Relaxed crystal structures

Mn3F10 (P-1), relaxed in r2SCAN+U:
{"group": "P-1", "cell": {"a": 5.203, "b": 5.388, "c": 7.413, "alpha": 104.84, "beta": 84.66, "gamma": 62.61}, "sites": [["Mn", "1a", 0, 0, 0], ["Mn", "2i", 0.5543, 0.8069, 0.3027], ["F", "2i", 0.3672, 0.8701, 0.1098], ["F", "2i", 0.8473, 0.435, 0.1555], ["F", "2i", 0.7824, 0.955, 0.2172], ["F", "2i", 0.3366, 0.6732, 0.3818], ["F", "2i", 0.7179, 0.8037, 0.5216]]}

Mn3F7 (P-1), relaxed in r2SCAN+U:
{"group": "P-1", "cell": {"a": 5.649, "b": 4.906, "c": 9.339, "alpha": 77.09, "beta": 89.82, "gamma": 90.19}, "sites": [["Mn", "1a", 0, 0, 0], ["Mn", "1e", 0.5, 0.5, 0], ["Mn", "2i", 0.6771, 0.8494, 0.3015], ["Mn", "2i", 0.1715, 0.3526, 0.3144], ["F", "2i", 0.185, 0.2972, 0.0906], ["F", "2i", 0.6849, 0.1309, 0.0782], ["F", "2i", -0.0396, 0.7121, 0.2141], ["F", "2i", 0.4884, 0.6002, 0.2164], ["F", "2i", 0.8711, 0.1168, 0.3539], ["F", "2i", 0.4032, 0.0194, 0.3477], ["F", "2i", 0.7525, 0.5753, 0.4902]]}

Mn2F7 (C2), relaxed in r2SCAN+U:
{"group": "C2", "cell": {"a": 9.321, "b": 5.018, "c": 9.274, "beta": 100.45}, "sites": [["Mn", "4c", 0.9623, -0.0063, 0.6729], ["Mn", "4c", 0.1785, 0.5, 0.1154], ["F", "2a", 0, 0.3798, 0], ["F", "2b", 0, 0.1577, 0.5], ["F", "4c", 0.7964, 0.8857, 0.5812], ["F", "4c", 0.0564, 0.712, 0.6422], ["F", "4c", 0.8707, 0.322, 0.7242], ["F", "4c", 0.9274, 0.8567, 0.8432], ["F", "4c", 0.1427, 0.1342, 0.7764], ["F", "4c", 0.2194, 0.6708, 0.9545]]}

Mn4F15 (P1), relaxed in r2SCAN+U:
{"group": "P1", "cell": {"a": 4.9, "b": 4.969, "c": 11.289, "alpha": 86.08, "beta": 98.47, "gamma": 119.86}, "sites": [["Mn", "1a", 0.0262, 0, 0.0785], ["Mn", "1a", 0.4224, 0.6693, 0.2798], ["Mn", "1a", 0.8325, 0.3619, 0.4878], ["Mn", "1a", 0.2402, 0.03, 0.6949], ["F", "1a", 0.3109, 0.0233, 0.0012], ["F", "1a", 0.9677, 0.2789, 0.0025], ["F", "1a", 0.7126, 0.6873, 0.0028], ["F", "1a", 0.3423, 0.3025, 0.1946], ["F", "1a", 0.7332, 0.9602, 0.1958], ["F", "1a", 0.1009, 0.7062, 0.1946], ["F", "1a", 0.534, 0.0402, 0.3942], ["F", "1a", 0.1302, 0.4079, 0.3917], ["F", "1a", 0.7494, 0.6347, 0.3885], ["F", "1a", 0.1476, 0.6994, 0.5755], ["F", "1a", 0.5372, 0.3196, 0.5778], ["F", "1a", 0.916, 0.0895, 0.5778], ["F", "1a", 0.5427, 0.9854, 0.7679], ["F", "1a", 0.3085, 0.3457, 0.7704], ["F", "1a", 0.9431, 0.7555, 0.7674]]}

Mn5F12 (P312), relaxed in r2SCAN+U:
{"group": "P312", "cell": {"a": 5.214, "c": 9.162}, "sites": [["Mn", "1d", "1/3", "2/3", 0.5], ["Mn", "2g", 0, 0, 0.2643], ["Mn", "1c", "1/3", "2/3", 0], ["Mn", "1e", "2/3", "1/3", 0], ["F", "6l", 0.3245, 0.002, 0.1253], ["F", "6l", 0.3091, 0.3646, 0.383]]}

Mn2F7 (P21), relaxed in r2SCAN+U:
{"group": "P2_1", "cell": {"a": 4.7, "b": 4.547, "c": 10.116, "beta": 102.67}, "sites": [["Mn", "2a", 0.8585, 0, 0.7088], ["Mn", "2a", 0.5655, 0.0085, 0.1445], ["F", "2a", 0.161, 0.2452, 0.7163], ["F", "2a", 0.5478, 0.7448, 0.7264], ["F", "2a", 0.745, 0.2435, 0.8485], ["F", "2a", 0.1057, 0.7663, 0.8507], ["F", "2a", 0.6261, 0.2061, 0.591], ["F", "2a", 0.9598, 0.7731, 0.5927], ["F", "2a", 0.6568, 0.7823, 0.0109]]}

Mn2F7 (P-1), relaxed in r2SCAN+U:
{"group": "P-1", "cell": {"a": 5.174, "b": 5.29, "c": 9.535, "alpha": 83.37, "beta": 89.55, "gamma": 62.86}, "sites": [["Mn", "2i", -0.0408, 0.8945, 0.1474], ["Mn", "2i", 0.3217, 0.1736, 0.3668], ["F", "2i", 0.2473, 0.2538, 0.9128], ["F", "2i", 0.7854, 0.2257, -0.0008], ["F", "2i", 0.1903, 0.0571, 0.2122], ["F", "2i", 0.6813, 1.0824, 0.2762], ["F", "2i", 0.5068, 0.7786, 0.4724], ["F", "2i", 1.001, 0.7394, 0.5522], ["F", "2i", 0.822, 0.4407, 0.7288]]}
